Relaxed structures: Ir(001) on SnO2(100) (rutile structure)

The metal film is strained to fit the substrate, and the learned potential PET-MAD placed it. DFT then relaxed the substrate's upper half and the film's two nearest planes, with the rest of the film rigid.

The substrate's slab alone (48 O and 24 Sn atoms), relaxed in r2SCAN+rVV10:
72
Lattice="-9.4919 0 0 0 -9.5923 0 0 0 27.6044" pbc="T T F"
O -8.82 -7.993 5.5
O -4.074 -7.993 5.5
O -8.82 -4.796 5.5
O -4.074 -4.796 5.5
O -8.82 -1.598 5.5
O -4.074 -1.598 5.5
Sn -9.429 -6.394 6.531
Sn -4.683 -6.394 6.531
Sn -9.429 -3.197 6.531
Sn -4.683 -3.197 6.531
Sn -9.429 0 6.531
Sn -4.683 0 6.531
O -5.791 -7.993 7.392
O -1.045 -7.993 7.392
O -5.791 -4.796 7.392
O -1.045 -4.796 7.392
O -5.791 -1.599 7.392
O -1.045 -1.599 7.392
O -8.089 -6.395 8.046
O -3.343 -6.395 8.046
O -8.089 -3.197 8.046
O -3.343 -3.197 8.046
O -8.089 0 8.046
O -3.343 0 8.046
Sn -7.12 -7.994 8.936
Sn -2.374 -7.994 8.936
Sn -7.12 -4.796 8.936
Sn -2.374 -4.796 8.936
Sn -7.12 -1.599 8.936
Sn -2.374 -1.599 8.936
O -6.197 -6.395 9.857
O -1.451 -6.395 9.857
O -6.197 -3.197 9.857
O -1.451 -3.197 9.857
O -6.197 0 9.857
O -1.451 0 9.857
O -8.57 -7.994 10.387
O -3.824 -7.994 10.387
O -8.57 -4.796 10.387
O -3.824 -4.796 10.387
O -8.57 -1.599 10.387
O -3.824 -1.599 10.387
Sn -4.747 -6.395 11.308
Sn -0.001 -6.395 11.308
Sn -4.747 -3.197 11.308
Sn -0.001 -3.197 11.308
Sn -4.747 0 11.308
Sn -0.001 0 11.308
O -5.716 -7.994 12.197
O -0.97 -7.994 12.197
O -5.716 -4.796 12.197
O -0.97 -4.796 12.197
O -5.716 -1.599 12.197
O -0.97 -1.599 12.197
O -8.164 -6.395 12.85
O -3.418 -6.395 12.85
O -8.164 -3.197 12.85
O -3.418 -3.197 12.85
O -8.164 0 12.85
O -3.418 0 12.85
Sn -7.056 -7.994 13.711
Sn -2.31 -7.994 13.711
Sn -7.056 -4.796 13.711
Sn -2.31 -4.796 13.711
Sn -7.056 -1.599 13.711
Sn -2.31 -1.599 13.711
O -6.449 -6.395 14.743
O -1.703 -6.395 14.743
O -6.449 -3.198 14.743
O -1.703 -3.198 14.743
O -6.449 0 14.743
O -1.703 0 14.743

The strained film alone (52 Ir atoms), relaxed in r2SCAN+rVV10:
52
Lattice="-9.4919 0 0 0 -9.5923 0 0 0 27.6044" pbc="T T F"
Ir -9.289 -9.253 16.619
Ir -5.638 -8.515 16.619
Ir -1.988 -7.777 16.619
Ir -7.829 -7.039 16.619
Ir -4.178 -6.301 16.619
Ir -0.527 -5.563 16.619
Ir -6.368 -4.825 16.619
Ir -2.718 -4.088 16.619
Ir -8.559 -3.35 16.619
Ir -4.908 -2.612 16.619
Ir -1.257 -1.874 16.619
Ir -7.099 -1.136 16.619
Ir -3.448 -0.398 16.619
Ir -7.463 -8.884 18.494
Ir -3.812 -8.146 18.494
Ir -0.162 -7.408 18.494
Ir -6.003 -6.67 18.494
Ir -2.352 -5.932 18.494
Ir -8.193 -5.194 18.494
Ir -4.543 -4.456 18.494
Ir -0.892 -3.719 18.494
Ir -6.733 -2.981 18.494
Ir -3.082 -2.243 18.494
Ir -8.924 -1.505 18.494
Ir -5.273 -0.767 18.494
Ir -1.622 -0.029 18.494
Ir -9.289 -9.252 20.47
Ir -5.638 -8.514 20.47
Ir -1.987 -7.776 20.47
Ir -7.828 -7.038 20.47
Ir -4.177 -6.301 20.47
Ir -0.527 -5.563 20.47
Ir -6.368 -4.825 20.47
Ir -2.717 -4.087 20.47
Ir -8.558 -3.349 20.47
Ir -4.908 -2.611 20.47
Ir -1.257 -1.873 20.47
Ir -7.098 -1.136 20.47
Ir -3.447 -0.398 20.47
Ir -7.463 -8.883 22.387
Ir -3.812 -8.145 22.387
Ir -0.162 -7.407 22.387
Ir -6.003 -6.67 22.387
Ir -2.352 -5.932 22.387
Ir -8.193 -5.194 22.387
Ir -4.542 -4.456 22.387
Ir -0.892 -3.718 22.387
Ir -6.733 -2.98 22.387
Ir -3.082 -2.242 22.387
Ir -8.923 -1.504 22.387
Ir -5.273 -0.767 22.387
Ir -1.622 -0.029 22.387
